Relaxed structures from a DFT study of the reaction N-MoF5* + N2H4 → N-MoF4(NHNH2)* + HF (co-reactant's ligand exchange; following N-H* + MoF6 → N-MoF5* + HF; the grafted Mo is bonded to one N of the surface; one surface proton has also moved) on β-Si3N4(0001) with 6.0 NH2 and 6.0 NH per nm²

They can include metastable forms and reference structures, such as a clean host or a free molecule. Learned potentials proposed many of the starting structures, and made any amorphous part.

A slab (F5H48MoN71Si45), relaxed in r2SCAN+rVV10 with the first 60 atoms held:
170
Lattice="13.1581 0 0 -6.5791 11.3953 0 0 0 25" pbc="T T F"
H 10.907 0.976 6
H 6.859 1.361 6
H 1.971 1.461 6
H 4.328 4.775 6
H 0.28 5.159 6
H 8.55 5.26 6
H -2.251 8.573 6
H 6.859 8.958 6
H 1.971 9.058 6
H 4.546 1.866 6.36
H -0.657 2.727 6.36
H 9.269 3.005 6.359
H -2.033 5.664 6.36
H 5.922 6.525 6.36
H 2.689 6.803 6.359
H 4.546 9.463 6.36
H -0.657 10.323 6.36
H -3.89 10.602 6.359
N 8.772 0 7.197
Si 10.487 0.212 7.197
Si 7.731 1.379 7.197
Si 1.52 2.207 7.197
N -0.203 2.392 7.197
N 4.609 2.426 7.197
N 8.752 2.779 7.197
N 2.193 3.798 7.197
Si 3.908 4.011 7.197
Si 1.152 5.177 7.197
Si 8.099 6.006 7.197
N -1.97 6.225 7.197
N 6.376 6.191 7.197
N 2.173 6.577 7.197
N -4.386 7.597 7.197
Si -2.672 7.809 7.197
Si 7.731 8.975 7.197
Si 1.52 9.804 7.197
N -0.203 9.989 7.197
N 4.609 10.023 7.197
N -4.406 10.375 7.197
N 4.386 0 8.649
N 10.985 1.02 8.649
N 1.97 1.372 8.649
N 6.783 1.406 8.649
Si 5.059 1.591 8.649
Si -1.152 2.42 8.649
Si 9.251 3.586 8.649
N -2.193 3.799 8.649
N 4.406 4.818 8.649
N 0.203 5.205 8.649
N 8.549 5.171 8.649
Si -1.52 5.389 8.649
Si 5.427 6.218 8.649
Si 2.672 7.384 8.649
N 4.386 7.597 8.649
N -2.173 8.617 8.649
N 1.97 8.969 8.649
N 6.782 9.003 8.649
Si 5.059 9.188 8.649
Si -1.152 10.017 8.649
Si -3.908 11.183 8.649
Si 10.496 0.201 10.107
Si 7.739 1.392 10.109
Si 1.503 2.206 10.101
N -0.221 2.397 10.095
N 4.623 2.416 10.097
N 8.76 2.794 10.095
N 2.189 3.799 10.123
Si 3.912 3.996 10.102
Si 1.153 5.179 10.098
Si 8.089 6.008 10.102
N -1.962 6.217 10.09
N 6.362 6.185 10.093
N 2.188 6.58 10.098
N -4.388 7.598 10.12
Si -2.671 7.802 10.103
Si 7.738 8.989 10.11
Si 1.501 9.812 10.091
N -0.22 9.987 10.098
N 4.618 10.007 10.1
N -4.398 10.392 10.095
N 2.195 11.393 10.129
Si 2.711 7.433 11.496
N 1.945 8.963 11.546
N 4.39 0.003 11.645
N 10.986 1.004 11.561
N 1.958 1.386 11.552
N 6.807 1.414 11.564
Si 5.092 1.584 11.558
Si -1.171 2.411 11.556
Si 9.239 3.607 11.56
N -2.197 3.804 11.643
N 4.381 4.816 11.557
N 0.21 5.241 11.555
N 8.529 5.183 11.558
Si -1.524 5.394 11.553
Si 5.425 6.196 11.551
N 4.403 7.596 11.636
N -2.178 8.602 11.556
N 6.807 9.018 11.569
Si 5.096 9.196 11.567
Si -1.172 10.002 11.557
Si -3.91 11.206 11.554
N -0.144 2.454 12.921
N 4.58 2.456 12.932
N 8.745 2.74 12.938
N 6.42 6.214 12.936
N -2.03 6.258 12.933
N -0.153 9.989 12.93
N 4.542 10.045 12.93
N -4.412 10.35 12.934
Si 10.486 0.231 13.042
Si 1.546 2.209 13.02
Si 3.917 4.013 13.034
Si 1.093 5.091 13.021
Si 8.118 6.018 13.028
N 2.204 6.543 12.985
Si -2.694 7.835 13.03
Si 1.539 9.838 12.994
Si 7.721 1.382 13.059
N 2.203 3.811 13.145
Si 7.729 8.986 13.062
N 8.772 0.007 13.178
N 8.762 7.607 13.165
H 3.06 6.308 13.524
H -2.456 5.627 13.614
H 1.78 7.262 13.604
H 4.231 1.833 13.657
H 9.463 2.735 13.661
H -0.517 3.049 13.658
H 5.99 6.775 13.665
H -3.708 10.386 13.666
H -0.601 10.415 13.733
H 4.431 9.469 13.76
N 10.954 1.125 14.435
N 2.096 1.415 14.442
N 4.31 4.901 14.425
N 0.152 5.172 14.435
N 8.676 5.201 14.436
H -0.584 5.866 14.449
N -2.238 8.703 14.449
N 1.989 8.884 14.361
H 11.94 1.341 14.493
N 6.859 1.451 14.527
N 6.893 9.091 14.543
H 6.154 2.164 14.638
H 8.352 4.266 14.632
H 5.244 5.198 14.645
H 1.741 0.494 14.654
H -1.272 8.684 14.749
H 6.219 9.827 14.697
H 6.647 0.634 15.09
H 6.62 8.29 15.091
H 3.661 5.095 15.174
H -2.851 8.542 15.237
H 10.678 0.636 15.28
H 2.106 1.998 15.268
H 0.7 5.234 15.286
H 8.716 5.763 15.275
F 4.287 7.772 15.382
F 2.375 6.55 15.915
F 3.822 10.018 15.901
Mo 2.576 8.479 15.965
H 1.993 11.164 15.955
F 0.79 8.109 16.637
N 1.618 10.481 16.607
N 0.195 10.611 16.654
H -0.137 9.667 16.851
H -0.059 11.203 17.439
H 2.07 10.595 17.512
F 3.051 8.569 17.831

A slab (F5H48MoN71Si45), relaxed in r2SCAN+rVV10 with the first 60 atoms held:
170
Lattice="13.1581 0 0 -6.5791 11.3953 0 0 0 25" pbc="T T F"
H 10.907 0.976 6
H 6.859 1.361 6
H 1.971 1.461 6
H 4.328 4.775 6
H 0.28 5.159 6
H 8.55 5.26 6
H -2.251 8.573 6
H 6.859 8.958 6
H 1.971 9.058 6
H 4.546 1.866 6.36
H -0.657 2.727 6.36
H 9.269 3.005 6.359
H -2.033 5.664 6.36
H 5.922 6.525 6.36
H 2.689 6.803 6.359
H 4.546 9.463 6.36
H -0.657 10.323 6.36
H -3.89 10.602 6.359
N 8.772 0 7.197
Si 10.487 0.212 7.197
Si 7.731 1.379 7.197
Si 1.52 2.207 7.197
N -0.203 2.392 7.197
N 4.609 2.426 7.197
N 8.752 2.779 7.197
N 2.193 3.798 7.197
Si 3.908 4.011 7.197
Si 1.152 5.177 7.197
Si 8.099 6.006 7.197
N -1.97 6.225 7.197
N 6.376 6.191 7.197
N 2.173 6.577 7.197
N -4.386 7.597 7.197
Si -2.672 7.809 7.197
Si 7.731 8.975 7.197
Si 1.52 9.804 7.197
N -0.203 9.989 7.197
N 4.609 10.023 7.197
N -4.406 10.375 7.197
N 4.386 0 8.649
N 10.985 1.02 8.649
N 1.97 1.372 8.649
N 6.783 1.406 8.649
Si 5.059 1.591 8.649
Si -1.152 2.42 8.649
Si 9.251 3.586 8.649
N -2.193 3.799 8.649
N 4.406 4.818 8.649
N 0.203 5.205 8.649
N 8.549 5.171 8.649
Si -1.52 5.389 8.649
Si 5.427 6.218 8.649
Si 2.672 7.384 8.649
N 4.386 7.597 8.649
N -2.173 8.617 8.649
N 1.97 8.969 8.649
N 6.782 9.003 8.649
Si 5.059 9.188 8.649
Si -1.152 10.017 8.649
Si -3.908 11.183 8.649
Si 10.494 0.201 10.105
Si 7.74 1.392 10.105
Si 1.504 2.206 10.1
N -0.22 2.397 10.095
N 4.623 2.419 10.097
N 8.761 2.792 10.095
N 2.19 3.8 10.125
Si 3.912 3.999 10.101
Si 1.152 5.179 10.097
Si 8.089 6.006 10.105
N -1.963 6.214 10.091
N 6.361 6.185 10.094
N 2.185 6.582 10.101
N -4.386 7.596 10.12
Si -2.668 7.801 10.104
Si 7.74 8.988 10.109
Si 1.5 9.809 10.097
N -0.219 9.986 10.096
N 4.614 10.007 10.097
N -4.395 10.39 10.091
N 2.193 11.391 10.129
N 1.963 1.384 11.548
Si 2.707 7.432 11.503
N 4.394 0.006 11.641
N 10.987 1.001 11.558
N 6.802 1.422 11.559
Si 5.086 1.588 11.558
Si -1.171 2.407 11.555
Si 9.237 3.604 11.563
N 10.96 3.799 11.645
N 4.383 4.821 11.559
N 0.206 5.232 11.552
N 8.521 5.176 11.562
Si -1.529 5.39 11.555
Si 5.428 6.205 11.556
N 4.398 7.6 11.633
N -2.166 8.599 11.555
N 1.937 8.959 11.563
N 6.808 9.021 11.564
Si 5.099 9.197 11.561
Si -1.169 10.003 11.559
Si -3.905 11.203 11.55
N -0.147 2.431 12.922
N 4.587 2.459 12.942
N 8.753 2.729 12.944
N 6.413 6.232 12.947
N -2.031 6.254 12.936
N -0.158 10.013 12.939
N 4.555 10.048 12.928
N -4.402 10.346 12.926
Si 10.49 0.228 13.038
Si 7.721 1.374 13.035
Si 1.543 2.195 13.019
Si 3.913 4.015 13.026
Si 1.083 5.072 13.017
Si 8.114 6.018 13.035
N 2.178 6.547 12.996
Si -2.693 7.835 13.029
Si 1.531 9.843 13.007
N 2.201 3.799 13.148
Si 7.734 8.986 13.056
N 8.778 0.009 13.159
N 8.766 7.605 13.15
H 9.498 2.694 13.64
H -2.48 5.632 13.612
H 3.028 6.308 13.551
H 6.051 6.9 13.626
H 1.718 7.249 13.596
H -3.68 10.346 13.644
H -0.517 10.653 13.647
H 4.212 1.83 13.65
H -0.53 3.006 13.669
H 4.437 9.429 13.724
N 10.922 1.124 14.439
N 6.739 1.271 14.443
N 2.101 1.401 14.436
N 4.27 4.959 14.399
N 0.127 5.125 14.42
N 8.683 5.2 14.435
N -2.261 8.725 14.435
H 5.161 5.401 14.547
H -0.613 5.813 14.454
N 1.935 8.959 14.454
N 6.881 9.013 14.516
H 1.78 0.462 14.624
H 11.907 1.284 14.59
H 8.399 4.241 14.573
H 6.109 2.029 14.657
H -1.29 8.872 14.666
H 6.167 9.684 14.742
F 4.245 7.843 14.916
H 3.675 4.974 15.213
H 6.906 8.237 15.173
H 10.51 0.728 15.277
H 7.22 0.947 15.272
H 2.095 1.964 15.275
H 0.647 5.114 15.288
H 8.568 5.725 15.295
H -2.805 8.506 15.258
F 2.169 6.646 15.931
Mo 2.73 8.464 15.941
H 6.427 5.03 16.25
F 3.558 10.146 16.163
N 6.682 6.939 16.765
H 5.751 7.331 16.912
N 6.697 5.533 17.087
F 1.39 8.854 17.161
H 7.296 7.386 17.435
F 3.92 7.944 17.401
H 5.993 5.327 17.792

A slab (F5H48MoN71Si45), relaxed in r2SCAN+rVV10 with the first 60 atoms held:
170
Lattice="13.1581 0 0 -6.5791 11.3953 0 0 0 25" pbc="T T F"
H 10.907 0.976 6
H 6.859 1.361 6
H 1.971 1.461 6
H 4.328 4.775 6
H 0.28 5.159 6
H 8.55 5.26 6
H -2.251 8.573 6
H 6.859 8.958 6
H 1.971 9.058 6
H 4.546 1.866 6.36
H -0.657 2.727 6.36
H 9.269 3.005 6.359
H -2.033 5.664 6.36
H 5.922 6.525 6.36
H 2.689 6.803 6.359
H 4.546 9.463 6.36
H -0.657 10.323 6.36
H -3.89 10.602 6.359
N 8.772 0 7.197
Si 10.487 0.212 7.197
Si 7.731 1.379 7.197
Si 1.52 2.207 7.197
N -0.203 2.392 7.197
N 4.609 2.426 7.197
N 8.752 2.779 7.197
N 2.193 3.798 7.197
Si 3.908 4.011 7.197
Si 1.152 5.177 7.197
Si 8.099 6.006 7.197
N -1.97 6.225 7.197
N 6.376 6.191 7.197
N 2.173 6.577 7.197
N -4.386 7.597 7.197
Si -2.672 7.809 7.197
Si 7.731 8.975 7.197
Si 1.52 9.804 7.197
N -0.203 9.989 7.197
N 4.609 10.023 7.197
N -4.406 10.375 7.197
N 4.386 0 8.649
N 10.985 1.02 8.649
N 1.97 1.372 8.649
N 6.783 1.406 8.649
Si 5.059 1.591 8.649
Si -1.152 2.42 8.649
Si 9.251 3.586 8.649
N -2.193 3.799 8.649
N 4.406 4.818 8.649
N 0.203 5.205 8.649
N 8.549 5.171 8.649
Si -1.52 5.389 8.649
Si 5.427 6.218 8.649
Si 2.672 7.384 8.649
N 4.386 7.597 8.649
N -2.173 8.617 8.649
N 1.97 8.969 8.649
N 6.782 9.003 8.649
Si 5.059 9.188 8.649
Si -1.152 10.017 8.649
Si -3.908 11.183 8.649
N 8.774 -0.001 10.12
Si 10.494 0.203 10.105
Si 7.737 1.389 10.106
Si 1.503 2.204 10.102
N -0.222 2.396 10.099
N 4.621 2.415 10.1
N 8.76 2.791 10.096
N 2.19 3.796 10.123
Si 3.912 3.996 10.1
Si 1.154 5.177 10.098
Si 8.091 6.011 10.1
N -1.963 6.216 10.092
N 6.363 6.185 10.091
N 2.189 6.578 10.099
N -4.388 7.6 10.118
Si -2.669 7.804 10.106
Si 7.741 8.99 10.102
Si 1.503 9.812 10.089
N -0.22 9.989 10.101
N 4.618 10.009 10.096
N -4.398 10.394 10.096
Si 2.707 7.432 11.502
N 1.968 8.971 11.533
N 10.989 1.001 11.561
N 1.955 1.382 11.556
N 6.799 1.407 11.557
Si 5.086 1.586 11.565
Si -1.169 2.408 11.563
Si 9.238 3.608 11.556
N 4.384 4.819 11.553
N 0.209 5.23 11.553
N 8.541 5.187 11.551
Si -1.523 5.393 11.556
Si 5.431 6.197 11.554
N 4.404 7.596 11.645
N -2.184 8.607 11.558
N 6.803 9.02 11.556
Si 5.092 9.193 11.557
Si -1.168 10.002 11.567
Si -3.911 11.201 11.561
N 4.386 0.004 11.656
N 10.96 3.801 11.654
N -0.151 2.432 12.937
N 4.587 2.468 12.948
N 8.707 2.748 12.931
N 6.428 6.205 12.936
N -2.012 6.266 12.935
N -0.139 9.968 12.926
N 4.567 10.053 12.931
N -4.416 10.337 12.946
Si 10.477 0.227 13.036
Si 7.711 1.365 13.046
Si 1.543 2.21 13.021
Si 3.91 4.025 13.026
Si 1.086 5.099 13.026
Si 8.126 6.014 13.023
N 2.191 6.549 12.991
Si -2.68 7.838 13.041
Si 7.723 8.966 13.032
Si 1.551 9.831 12.991
N 8.775 0.011 13.136
N 2.199 3.813 13.141
N -4.388 7.605 13.162
H 3.048 6.284 13.529
H -2.372 5.636 13.65
H 6.087 6.886 13.615
H 1.803 7.285 13.623
H -3.673 10.329 13.643
H 4.202 1.842 13.655
H 9.32 2.919 13.719
H -0.512 3.046 13.665
H 4.302 9.429 13.688
H -0.61 10.177 13.799
N 2.036 8.893 14.339
N 2.114 1.417 14.436
N 4.26 5.008 14.383
N 0.144 5.135 14.443
N 8.671 5.193 14.442
N 6.731 8.876 14.433
N 10.967 0.917 14.527
N 6.879 1.394 14.54
H -0.5 5.911 14.527
N -2.249 8.713 14.458
H 1.797 0.476 14.619
H 11.917 1.241 14.633
H 5.199 5.302 14.596
H 6.143 2.071 14.667
H 8.208 4.337 14.712
H 6.095 9.619 14.675
H -1.326 8.594 14.871
H 6.647 0.513 14.986
H 10.333 1.437 15.117
H 3.665 5.003 15.2
H 8.797 5.79 15.248
H -2.925 8.61 15.204
H 2.105 1.977 15.277
H 0.724 5.155 15.278
H 7.142 8.468 15.26
H 3.574 10.755 15.87
F 2.158 6.669 16.009
F 0.068 7.742 15.954
F 0.492 10.084 15.977
Mo 1.81 8.581 16.064
H 8.257 0.634 16.173
F 3.712 8.367 16.426
N 2.89 10.53 16.595
N 8.844 0.363 16.961
H 3.416 10.195 17.396
H 8.185 0.119 17.696
F 1.525 8.807 17.954

A slab (F5H48MoN71Si45), relaxed in r2SCAN+rVV10 with the first 60 atoms held:
170
Lattice="13.1581 0 0 -6.5791 11.3953 0 0 0 25" pbc="T T F"
H 10.907 0.976 6
H 6.859 1.361 6
H 1.971 1.461 6
H 4.328 4.775 6
H 0.28 5.159 6
H 8.55 5.26 6
H -2.251 8.573 6
H 6.859 8.958 6
H 1.971 9.058 6
H 4.546 1.866 6.36
H -0.657 2.727 6.36
H 9.268 3.005 6.359
H -2.033 5.664 6.36
H 5.922 6.525 6.36
H 2.69 6.803 6.359
H 4.546 9.463 6.36
H -0.657 10.323 6.36
H -3.89 10.602 6.359
N 8.772 0 7.197
Si 10.487 0.212 7.197
Si 7.731 1.378 7.197
Si 1.52 2.207 7.197
N -0.203 2.392 7.197
N 4.609 2.426 7.197
N 8.752 2.779 7.197
N 2.193 3.798 7.197
Si 3.908 4.011 7.197
Si 1.152 5.177 7.197
Si 8.099 6.006 7.197
N -1.97 6.225 7.197
N 6.376 6.19 7.197
N 2.173 6.577 7.197
N -4.386 7.597 7.197
Si -2.672 7.809 7.197
Si 7.731 8.975 7.197
Si 1.52 9.804 7.197
N -0.203 9.989 7.197
N 4.609 10.023 7.197
N -4.406 10.375 7.197
N 4.386 0 8.649
N 10.985 1.02 8.649
N 1.97 1.372 8.649
N 6.782 1.406 8.649
Si 5.059 1.591 8.649
Si -1.152 2.42 8.649
Si 9.251 3.586 8.649
N -2.193 3.798 8.649
N 4.406 4.818 8.649
N 0.203 5.205 8.649
N 8.549 5.171 8.649
Si -1.52 5.39 8.649
Si 5.427 6.218 8.649
Si 2.672 7.384 8.649
N 4.386 7.597 8.649
N -2.173 8.617 8.649
N 1.97 8.969 8.649
N 6.782 9.003 8.649
Si 5.059 9.188 8.649
Si -1.152 10.017 8.649
Si -3.908 11.183 8.649
Si 10.493 0.202 10.105
Si 7.739 1.392 10.104
Si 1.504 2.206 10.101
N -0.219 2.396 10.095
N 4.62 2.42 10.098
N 8.762 2.791 10.094
N 2.188 3.799 10.125
Si 3.91 4.001 10.103
Si 1.152 5.179 10.097
Si 8.091 6.007 10.104
N -1.96 6.216 10.091
N 6.362 6.185 10.097
N 2.185 6.582 10.102
N -4.385 7.597 10.116
Si -2.668 7.801 10.103
Si 7.74 8.986 10.105
Si 1.499 9.809 10.097
N -0.22 9.986 10.097
N 4.612 10.007 10.096
N -4.398 10.391 10.094
N 2.192 11.39 10.13
Si 2.709 7.432 11.504
N 4.389 0.005 11.645
N 10.986 1.005 11.555
N 1.961 1.383 11.552
N 6.8 1.419 11.557
Si 5.084 1.588 11.557
Si -1.169 2.408 11.556
Si 9.24 3.605 11.56
N 10.963 3.8 11.645
N 4.374 4.825 11.561
N 0.207 5.236 11.554
N 8.535 5.179 11.553
Si -1.529 5.392 11.557
Si 5.43 6.202 11.561
N 4.4 7.597 11.634
N -2.17 8.601 11.555
N 1.934 8.958 11.565
N 6.805 9.013 11.558
Si 5.095 9.196 11.559
Si -1.172 10.004 11.559
Si -3.91 11.201 11.557
N -0.144 2.435 12.924
N 4.594 2.462 12.942
N 8.749 2.73 12.939
N 6.425 6.192 12.94
N -2.029 6.255 12.938
N -0.163 10.014 12.94
N 4.542 10.051 12.917
N -4.406 10.344 12.939
Si 10.485 0.232 13.032
Si 7.718 1.376 13.033
Si 1.547 2.202 13.02
Si 3.92 4.017 13.032
Si 1.087 5.077 13.018
Si 8.124 6.002 13.037
N 2.182 6.553 13.001
Si -2.696 7.832 13.027
Si 7.732 8.977 13.045
Si 1.526 9.845 13.006
N 2.205 3.806 13.146
N 8.761 7.6 13.141
N 8.774 0.011 13.157
H 9.488 2.704 13.641
H -2.492 5.633 13.607
H 3.032 6.324 13.558
H 1.717 7.255 13.597
H -3.664 10.312 13.638
H -0.519 10.659 13.644
H 4.222 1.834 13.654
H -0.525 3.02 13.664
H 4.446 9.445 13.726
H 5.998 6.63 13.751
N 10.923 1.123 14.435
N 6.741 1.271 14.445
N 2.113 1.412 14.436
N 4.263 4.94 14.426
N 0.131 5.132 14.422
N 8.728 5.202 14.427
H -0.62 5.809 14.447
N -2.274 8.725 14.436
N 1.912 8.967 14.465
N 6.887 9.119 14.529
H 1.828 0.462 14.618
H 11.905 1.31 14.571
H 8.419 4.254 14.587
H 6.37 9.983 14.64
H 6.119 2.032 14.67
H 5.173 5.266 14.712
H -1.301 8.878 14.656
H 6.289 8.366 14.849
F 4.235 7.91 14.867
H 3.613 4.929 15.199
H 10.527 0.72 15.277
H 7.225 0.934 15.267
H 2.107 1.97 15.279
H 0.646 5.13 15.292
H 8.645 5.761 15.278
H -2.792 8.451 15.261
F 2.202 6.664 15.943
Mo 2.729 8.49 15.944
H 7.809 7.943 16.194
F 3.51 10.194 16.162
N 6.444 6.519 16.339
H 6.438 5.56 16.668
N 7.733 7.064 16.701
H 5.681 7.007 16.811
F 1.407 8.85 17.191
F 3.984 7.996 17.352
H 7.757 7.29 17.692

A slab (F4H47MoN71Si45), relaxed in r2SCAN+rVV10 with the first 60 atoms held:
168
Lattice="13.1581 0 0 -6.5791 11.3953 0 0 0 25" pbc="T T F"
H 10.907 0.976 6
H 6.859 1.361 6
H 1.971 1.461 6
H 4.328 4.775 6
H 0.28 5.159 6
H 8.55 5.26 6
H -2.251 8.573 6
H 6.859 8.958 6
H 1.971 9.058 6
H 4.546 1.866 6.36
H -0.657 2.727 6.36
H 9.269 3.005 6.359
H -2.033 5.664 6.36
H 5.922 6.525 6.36
H 2.689 6.803 6.359
H 4.546 9.463 6.36
H -0.657 10.323 6.36
H -3.89 10.602 6.359
N 8.772 0 7.197
Si 10.487 0.212 7.197
Si 7.731 1.379 7.197
Si 1.52 2.207 7.197
N -0.203 2.392 7.197
N 4.609 2.426 7.197
N 8.752 2.779 7.197
N 2.193 3.798 7.197
Si 3.908 4.011 7.197
Si 1.152 5.177 7.197
Si 8.099 6.006 7.197
N -1.97 6.225 7.197
N 6.376 6.191 7.197
N 2.173 6.577 7.197
N -4.386 7.597 7.197
Si -2.672 7.809 7.197
Si 7.731 8.975 7.197
Si 1.52 9.804 7.197
N -0.203 9.989 7.197
N 4.609 10.023 7.197
N -4.406 10.375 7.197
N 4.386 0 8.649
N 10.985 1.02 8.649
N 1.97 1.372 8.649
N 6.783 1.406 8.649
Si 5.059 1.591 8.649
Si -1.152 2.42 8.649
Si 9.251 3.586 8.649
N -2.193 3.799 8.649
N 4.406 4.818 8.649
N 0.203 5.205 8.649
N 8.549 5.171 8.649
Si -1.52 5.389 8.649
Si 5.427 6.218 8.649
Si 2.672 7.384 8.649
N 4.386 7.597 8.649
N -2.173 8.617 8.649
N 1.97 8.969 8.649
N 6.782 9.003 8.649
Si 5.059 9.188 8.649
Si -1.152 10.017 8.649
Si -3.908 11.183 8.649
Si 10.495 0.202 10.106
Si 7.741 1.392 10.103
Si 1.505 2.207 10.1
N -0.219 2.399 10.094
N 4.62 2.418 10.096
N 8.76 2.795 10.097
N 2.189 3.8 10.122
Si 3.911 3.999 10.104
Si 1.153 5.18 10.097
Si 8.089 6.008 10.103
N -1.962 6.215 10.09
N 6.361 6.183 10.095
N 2.187 6.581 10.1
N -4.385 7.596 10.118
Si -2.668 7.801 10.103
Si 7.74 8.986 10.109
Si 1.5 9.809 10.096
N -0.219 9.984 10.097
N 4.615 10.008 10.099
N -4.396 10.39 10.093
N 2.194 11.392 10.127
N 1.963 1.383 11.549
Si 2.71 7.434 11.499
N 10.984 1.011 11.554
N 6.801 1.419 11.557
Si 5.084 1.582 11.552
Si -1.169 2.412 11.554
Si 9.239 3.609 11.564
N -2.197 3.805 11.646
N 4.38 4.814 11.565
N 0.209 5.24 11.555
N 8.522 5.181 11.561
Si -1.525 5.396 11.556
Si 5.423 6.197 11.555
N 4.401 7.597 11.632
N -2.168 8.597 11.557
N 1.939 8.959 11.557
N 6.809 9.015 11.566
Si 5.1 9.196 11.564
Si -1.164 9.997 11.562
Si -3.905 11.202 11.551
N -2.184 11.394 11.641
N -0.145 2.441 12.922
N 4.59 2.444 12.937
N 8.751 2.739 12.948
N 6.409 6.213 12.945
N -2.033 6.259 12.937
N -0.149 10.008 12.944
N 4.56 10.056 12.923
N -4.402 10.351 12.932
Si 10.493 0.233 13.035
Si 7.726 1.375 13.024
Si 1.546 2.202 13.018
Si 3.92 4.002 13.041
Si 1.094 5.081 13.018
Si 8.107 6.022 13.029
N 2.197 6.544 12.992
Si -2.701 7.837 13.03
Si 1.548 9.839 13.01
N 2.205 3.804 13.139
N 8.755 7.607 13.147
Si 7.731 8.994 13.061
N 8.781 0.016 13.15
H 3.053 6.318 13.533
H 4.204 1.819 13.644
H 9.5 2.693 13.64
H -2.472 5.63 13.612
H 1.766 7.259 13.608
H -3.675 10.348 13.645
H -0.518 10.662 13.632
H -0.517 3.033 13.661
H 5.958 6.739 13.689
H 4.518 9.492 13.766
N 10.926 1.128 14.439
N 2.109 1.413 14.436
N 0.14 5.144 14.425
N 8.679 5.209 14.435
H -0.601 5.833 14.436
N -2.285 8.722 14.443
N 2.045 8.934 14.401
N 6.756 1.282 14.457
H 11.911 1.33 14.542
N 4.308 4.838 14.463
H 1.795 0.476 14.639
H 6.098 2.036 14.608
H 8.371 4.264 14.608
N 6.926 9.149 14.555
H 5.223 5.19 14.676
H -1.324 8.801 14.74
H 6.378 9.987 14.695
H 6.422 8.392 14.997
F 4.472 7.658 15.077
H 3.631 5.088 15.169
H -2.888 8.548 15.236
H 10.605 0.639 15.27
H 7.333 1.161 15.282
H 2.122 1.988 15.268
H 0.685 5.202 15.278
H 8.673 5.763 15.28
H 0.255 10.178 15.698
F 2.27 6.582 15.866
Mo 2.853 8.44 15.897
F 3.96 10.024 15.953
N 0.172 9.731 16.605
N 1.381 9.15 16.94
H -0.115 10.419 17.293
F 3.504 8.09 17.688
H 1.44 9 17.942
